Relaxed surfaces of AlScO3 (P63/mmc)

Miller indices refer to the conventional cell with roughly a = 3.2 Å, c = 11.8 Å. A slab's termination, or an adsorbate's site, needn't be the most stable one. Unless it was free, the lattice is the bulk crystal's, which may come from another functional.

A (10-11) slab (12 Al, 36 O and 12 Sc atoms), relaxed in RPBE with the first 26 atoms held:
60
Lattice="6.4343 0 0 1.6086 12.486 0 0 0 23.0476" pbc="T T F"
O 3.217 2.552 9.94
O 6.434 2.552 9.94
Sc 3.217 11.864 10.166
Sc 6.434 11.864 10.166
O 1.609 8.691 10.392
O 4.826 8.691 10.392
O 3.217 6.571 10.86
O 6.434 6.571 10.86
O 3.217 0.224 11.312
O 6.434 0.224 11.312
Al 3.217 8.484 11.297
Al 6.434 8.484 11.297
Sc 1.609 5.31 11.524
Sc 4.826 5.31 11.524
O 3.217 10.397 11.735
O 6.434 10.397 11.735
Al 3.217 2.137 11.75
Al 6.434 2.137 11.75
O 3.217 4.05 12.188
O 6.434 4.05 12.188
O 1.609 1.93 12.655
O 4.826 1.93 12.655
Sc 1.609 11.243 12.882
Sc 4.826 11.243 12.882
O 3.217 8.069 13.108
O 6.434 8.069 13.108
Sc 6.424 0.967 7.38
O 1.508 2.094 7.604
O 4.937 2.147 7.608
O 4.829 6.801 7.848
O 1.605 7.075 8.032
O 3.183 9.421 8.164
O 6.469 9.43 8.161
Al 1.606 8.815 8.505
Sc 3.259 6.168 8.748
Sc 6.393 6.154 8.745
Al 4.826 9.547 8.703
O 1.606 12.102 8.816
Al 1.62 2.972 9.089
Al 4.817 2.974 9.12
O 4.822 11.343 9.099
O 1.618 4.724 9.321
O 4.818 4.71 9.465
O 1.616 5.91 13.582
O 4.816 5.897 13.727
Al 1.617 7.647 13.928
O 3.221 11.764 13.949
Al 4.814 7.649 13.959
O 6.437 11.005 14.231
Al 1.608 1.074 14.345
Sc 3.175 4.453 14.3
Sc 6.475 4.466 14.302
Al 4.828 1.806 14.542
O 3.252 1.2 14.884
O 6.4 1.19 14.886
O 4.829 3.546 15.016
O 1.605 3.82 15.2
O 1.497 8.474 15.439
O 4.926 8.526 15.444
Sc 6.445 9.654 15.668

A (10-11) slab with C added as an adsorbate (12 Al, 1 C, 36 O and 12 Sc atoms), relaxed in RPBE with the first 37 atoms held:
61
Lattice="6.4343 0 0 1.6086 12.486 0 0 0 23.0476" pbc="T T F"
Sc 6.424 0.967 6.13
O 1.508 2.094 6.354
O 4.937 2.147 6.358
O 4.829 6.801 6.598
O 1.605 7.075 6.782
O 3.183 9.421 6.914
O 6.469 9.43 6.911
Al 1.606 8.815 7.255
Sc 3.259 6.168 7.498
Sc 6.393 6.154 7.495
Al 4.826 9.547 7.453
O 1.606 12.102 7.566
Al 1.62 2.972 7.839
O 4.822 11.343 7.849
Al 4.817 2.974 7.87
O 1.618 4.724 8.071
O 4.818 4.71 8.215
O 3.217 2.552 8.69
O 6.434 2.552 8.69
Sc 3.217 11.864 8.916
Sc 6.434 11.864 8.916
O 1.609 8.691 9.142
O 4.826 8.691 9.142
O 3.217 6.571 9.61
O 6.434 6.571 9.61
Al 3.217 8.484 10.047
Al 6.434 8.484 10.047
O 3.217 0.224 10.062
O 6.434 0.224 10.062
Sc 1.609 5.31 10.274
Sc 4.826 5.31 10.274
Al 3.217 2.137 10.5
Al 6.434 2.137 10.5
O 3.217 10.397 10.485
O 6.434 10.397 10.485
O 3.217 4.05 10.938
O 6.434 4.05 10.938
O 1.616 1.965 11.294
O 4.814 2.008 11.258
Sc 4.833 11.245 11.589
O 6.424 8.043 11.842
O 3.212 8.074 11.862
Sc 1.627 11.586 11.854
O 1.614 5.839 12.514
O 4.804 5.829 12.482
Al 1.614 7.638 12.7
Al 4.804 7.604 12.697
O 3.406 11.991 12.754
Sc 3.17 4.325 12.994
Sc 6.443 4.398 12.993
Al 1.622 1.378 13.128
Al 4.669 1.713 13.11
O 6.41 11.018 13.053
O 6.269 0.981 13.177
O 1.561 3.297 13.656
O 4.84 3.436 13.757
O 4.915 8.437 14.204
O 1.487 8.464 14.21
Sc 6.405 9.612 14.421
C 2.512 0.875 14.948
O 3.102 0.453 15.862

A (10-11) slab with C added as an adsorbate (12 Al, 1 C, 36 O and 12 Sc atoms, net moment 2 μB), relaxed in RPBE with the first 37 atoms held:
61
Lattice="6.4343 0 0 1.6086 12.486 0 0 0 23.0476" pbc="T T F"
Sc 6.424 0.967 6.13
O 1.508 2.094 6.354
O 4.937 2.147 6.358
O 4.829 6.801 6.598
O 1.605 7.075 6.782
O 3.183 9.421 6.914
O 6.469 9.43 6.911
Al 1.606 8.815 7.255
Sc 3.259 6.168 7.498
Sc 6.393 6.154 7.495
Al 4.826 9.547 7.453
O 1.606 12.102 7.566
Al 1.62 2.972 7.839
O 4.822 11.343 7.849
Al 4.817 2.974 7.87
O 1.618 4.724 8.071
O 4.818 4.71 8.215
O 3.217 2.552 8.69
O 6.434 2.552 8.69
Sc 3.217 11.864 8.916
Sc 6.434 11.864 8.916
O 1.609 8.691 9.142
O 4.826 8.691 9.142
O 3.217 6.571 9.61
O 6.434 6.571 9.61
Al 3.217 8.484 10.047
Al 6.434 8.484 10.047
O 3.217 0.224 10.062
O 6.434 0.224 10.062
Sc 1.609 5.31 10.274
Sc 4.826 5.31 10.274
Al 3.217 2.137 10.5
Al 6.434 2.137 10.5
O 3.217 10.397 10.485
O 6.434 10.397 10.485
O 3.217 4.05 10.938
O 6.434 4.05 10.938
O 1.625 1.936 11.334
O 4.795 1.979 11.352
Sc 4.815 11.208 11.592
O 6.433 8.069 11.834
Sc 1.611 11.519 11.825
O 3.218 8.123 11.866
O 4.807 5.886 12.434
O 1.637 5.914 12.511
Al 1.618 7.716 12.708
Al 4.816 7.654 12.689
O 3.364 11.96 12.682
Sc 3.174 4.433 12.999
Sc 6.497 4.523 12.994
O 6.39 10.997 13.027
Al 1.557 1.31 13.178
Al 4.901 1.882 13.18
O 6.28 0.909 13.283
O 1.57 3.352 13.566
O 4.889 3.555 13.748
O 3.388 1.214 13.769
O 1.475 8.54 14.212
O 4.927 8.457 14.208
Sc 6.382 9.676 14.467
C 2.702 1.02 14.982

A (10-11) slab with C added as an adsorbate (12 Al, 1 C, 36 O and 12 Sc atoms), relaxed in RPBE with the first 37 atoms held:
61
Lattice="6.4343 0 0 1.6086 12.486 0 0 0 23.0476" pbc="T T F"
Sc 6.424 0.967 6.13
O 1.508 2.094 6.354
O 4.937 2.147 6.358
O 4.829 6.801 6.598
O 1.605 7.075 6.782
O 3.183 9.421 6.914
O 6.469 9.43 6.911
Al 1.606 8.815 7.255
Sc 3.259 6.168 7.498
Sc 6.393 6.154 7.495
Al 4.826 9.547 7.453
O 1.606 12.102 7.566
Al 1.62 2.972 7.839
O 4.822 11.343 7.849
Al 4.817 2.974 7.87
O 1.618 4.724 8.071
O 4.818 4.71 8.215
O 3.217 2.552 8.69
O 6.434 2.552 8.69
Sc 3.217 11.864 8.916
Sc 6.434 11.864 8.916
O 1.609 8.691 9.142
O 4.826 8.691 9.142
O 3.217 6.571 9.61
O 6.434 6.571 9.61
Al 3.217 8.484 10.047
Al 6.434 8.484 10.047
O 3.217 0.224 10.062
O 6.434 0.224 10.062
Sc 1.609 5.31 10.274
Sc 4.826 5.31 10.274
Al 3.217 2.137 10.5
Al 6.434 2.137 10.5
O 3.217 10.397 10.485
O 6.434 10.397 10.485
O 3.217 4.05 10.938
O 6.434 4.05 10.938
O 1.61 1.938 11.331
O 4.823 1.941 11.381
Sc 4.808 11.304 11.657
Sc 1.624 11.358 11.679
O 6.441 8.102 11.836
O 3.218 8.14 11.862
O 4.813 5.914 12.398
O 1.626 5.954 12.473
Al 1.621 7.743 12.695
Al 4.82 7.675 12.693
O 3.236 11.912 12.676
O 6.425 11.119 12.998
Al 1.609 1.316 13.128
Sc 3.078 4.525 13.071
Sc 6.566 4.572 13.072
Al 4.822 1.655 13.204
O 6.376 1.148 13.64
O 3.264 1.205 13.685
O 1.586 3.442 13.688
O 4.841 3.504 13.748
O 4.928 8.598 14.149
O 1.492 8.613 14.176
Sc 6.415 9.752 14.421
C 4.821 4.662 14.453

A (10-11) slab with C added as an adsorbate (12 Al, 1 C, 36 O and 12 Sc atoms, net moment 2 μB), relaxed in RPBE with the first 37 atoms held:
61
Lattice="6.4343 0 0 1.6086 12.486 0 0 0 23.0476" pbc="T T F"
Sc 6.424 0.967 6.13
O 1.508 2.094 6.354
O 4.937 2.147 6.358
O 4.829 6.801 6.598
O 1.605 7.075 6.782
O 3.183 9.421 6.914
O 6.469 9.43 6.911
Al 1.606 8.815 7.255
Sc 3.259 6.168 7.498
Sc 6.393 6.154 7.495
Al 4.826 9.547 7.453
O 1.606 12.102 7.566
Al 1.62 2.972 7.839
O 4.822 11.343 7.849
Al 4.817 2.974 7.87
O 1.618 4.724 8.071
O 4.818 4.71 8.215
O 3.217 2.552 8.69
O 6.434 2.552 8.69
Sc 3.217 11.864 8.916
Sc 6.434 11.864 8.916
O 1.609 8.691 9.142
O 4.826 8.691 9.142
O 3.217 6.571 9.61
O 6.434 6.571 9.61
Al 3.217 8.484 10.047
Al 6.434 8.484 10.047
O 3.217 0.224 10.062
O 6.434 0.224 10.062
Sc 1.609 5.31 10.274
Sc 4.826 5.31 10.274
Al 3.217 2.137 10.5
Al 6.434 2.137 10.5
O 3.217 10.397 10.485
O 6.434 10.397 10.485
O 3.217 4.05 10.938
O 6.434 4.05 10.938
O 1.628 1.911 11.333
O 4.807 1.911 11.334
Sc 4.825 11.223 11.451
O 3.193 8.141 11.892
O 6.454 8.135 11.891
Sc 1.607 11.466 11.918
O 1.615 5.852 12.208
O 4.817 5.982 12.513
Al 1.609 7.563 12.724
Al 4.822 7.776 12.777
O 3.374 11.189 13.008
O 6.278 11.18 13.008
Sc 3.199 4.622 13.068
Sc 6.453 4.65 13.066
Al 1.622 1.745 13.175
Al 4.815 1.761 13.177
O 6.433 0.966 13.313
O 3.221 1.102 13.633
O 1.585 3.479 13.673
O 4.85 3.497 13.67
O 4.821 8.84 14.168
Sc 4.826 10.736 14.262
C 1.576 7.056 14.647
O 1.569 7.335 15.816

A (10-11) slab (12 Al, 36 O and 12 Sc atoms), relaxed in RPBE with the first 37 atoms held:
60
Lattice="6.4343 0 0 1.6086 12.486 0 0 0 23.0476" pbc="T T F"
Sc 6.424 0.967 6.13
O 1.508 2.094 6.354
O 4.937 2.147 6.358
O 4.829 6.801 6.598
O 1.605 7.075 6.782
O 3.183 9.421 6.914
O 6.469 9.43 6.911
Al 1.606 8.815 7.255
Sc 3.259 6.168 7.498
Sc 6.393 6.154 7.495
Al 4.826 9.547 7.453
O 1.606 12.102 7.566
Al 1.62 2.972 7.839
O 4.822 11.343 7.849
Al 4.817 2.974 7.87
O 1.618 4.724 8.071
O 4.818 4.71 8.215
O 3.217 2.552 8.69
O 6.434 2.552 8.69
Sc 3.217 11.864 8.916
Sc 6.434 11.864 8.916
O 1.609 8.691 9.142
O 4.826 8.691 9.142
O 3.217 6.571 9.61
O 6.434 6.571 9.61
Al 3.217 8.484 10.047
Al 6.434 8.484 10.047
O 3.217 0.224 10.062
O 6.434 0.224 10.062
Sc 1.609 5.31 10.274
Sc 4.826 5.31 10.274
Al 3.217 2.137 10.5
Al 6.434 2.137 10.5
O 3.217 10.397 10.485
O 6.434 10.397 10.485
O 3.217 4.05 10.938
O 6.434 4.05 10.938
O 4.824 1.946 11.342
O 1.61 1.944 11.352
Sc 1.603 11.334 11.664
Sc 4.832 11.292 11.655
O 6.421 8.134 11.839
O 3.219 8.17 11.864
O 1.62 5.959 12.326
O 4.808 5.944 12.451
Al 1.614 7.706 12.659
Al 4.808 7.7 12.694
O 3.23 11.807 12.717
Sc 3.174 4.495 13.028
Sc 6.476 4.52 13.03
O 6.435 11.051 13.004
Al 1.612 1.13 13.062
Al 4.828 1.852 13.236
O 3.257 1.25 13.583
O 6.388 1.207 13.557
O 4.835 3.583 13.727
O 1.6 3.801 13.885
O 1.489 8.498 14.188
O 4.928 8.544 14.199
Sc 6.441 9.68 14.421

A (21-30) slab (14 Al, 42 O and 14 Sc atoms), relaxed in RPBE:
70
Lattice="8.5117 0 0 0 12.1711 0 0 0 22.6224" pbc="T T F"
O 4.026 7.358 7.581
O 4.026 10.898 7.581
O 6.716 1.487 7.729
O 6.716 4.598 7.729
Al 3.761 9.128 7.942
Sc 5.42 0.121 8.105
Sc 5.42 5.965 8.105
O 2.063 9.128 8.131
Al 7.173 3.043 8.43
O 7.316 9.128 8.635
O 0.56 7.066 8.924
Al 0.532 9.128 8.935
O 0.56 11.19 8.924
Sc 2.406 6.45 9.044
Sc 2.406 11.807 9.044
O 3.991 1.285 9.096
O 0.284 3.043 9.064
O 3.991 4.801 9.096
Al 4.24 3.043 9.637
O 4.412 9.128 9.671
O 6.064 6.859 9.835
O 6.064 11.398 9.835
Al 6.155 9.128 9.88
O 6.003 3.043 10.014
Sc 8.006 0.017 10.275
Sc 8.006 6.068 10.275
O 1.314 1.017 10.617
Al 1.185 3.043 10.56
O 1.314 5.069 10.617
O 1.197 9.128 10.687
O 3.104 7.173 10.816
O 3.104 11.084 10.816
Al 3.03 9.128 10.904
O 3.06 3.043 11.012
Sc 4.864 0 11.311
Sc 4.864 6.086 11.311
O 6.668 9.128 11.61
Al 6.698 3.043 11.718
O 6.623 1.087 11.806
O 6.623 4.998 11.806
O 0.019 3.043 11.935
O 8.414 7.102 12.006
O 8.414 11.155 12.006
Al 0.031 9.128 12.062
Sc 1.722 6.103 12.348
Sc 1.722 12.154 12.348
O 3.725 9.128 12.608
Al 3.573 3.043 12.742
O 3.664 0.773 12.787
O 3.664 5.312 12.787
O 5.316 3.043 12.951
Al 5.488 9.128 12.985
O 5.736 7.37 13.527
O 5.736 10.886 13.527
Sc 7.321 0.365 13.579
Sc 7.321 5.721 13.579
O 0.932 9.128 13.558
O 0.656 0.981 13.699
Al 0.684 3.043 13.687
O 0.656 5.105 13.699
O 2.412 3.043 13.987
Al 2.555 9.128 14.193
O 7.665 3.043 14.492
Sc 4.308 6.206 14.517
Sc 4.308 12.05 14.517
Al 5.967 3.043 14.68
O 3.011 7.573 14.893
O 3.011 10.684 14.893
O 5.701 1.273 15.041
O 5.701 4.813 15.041
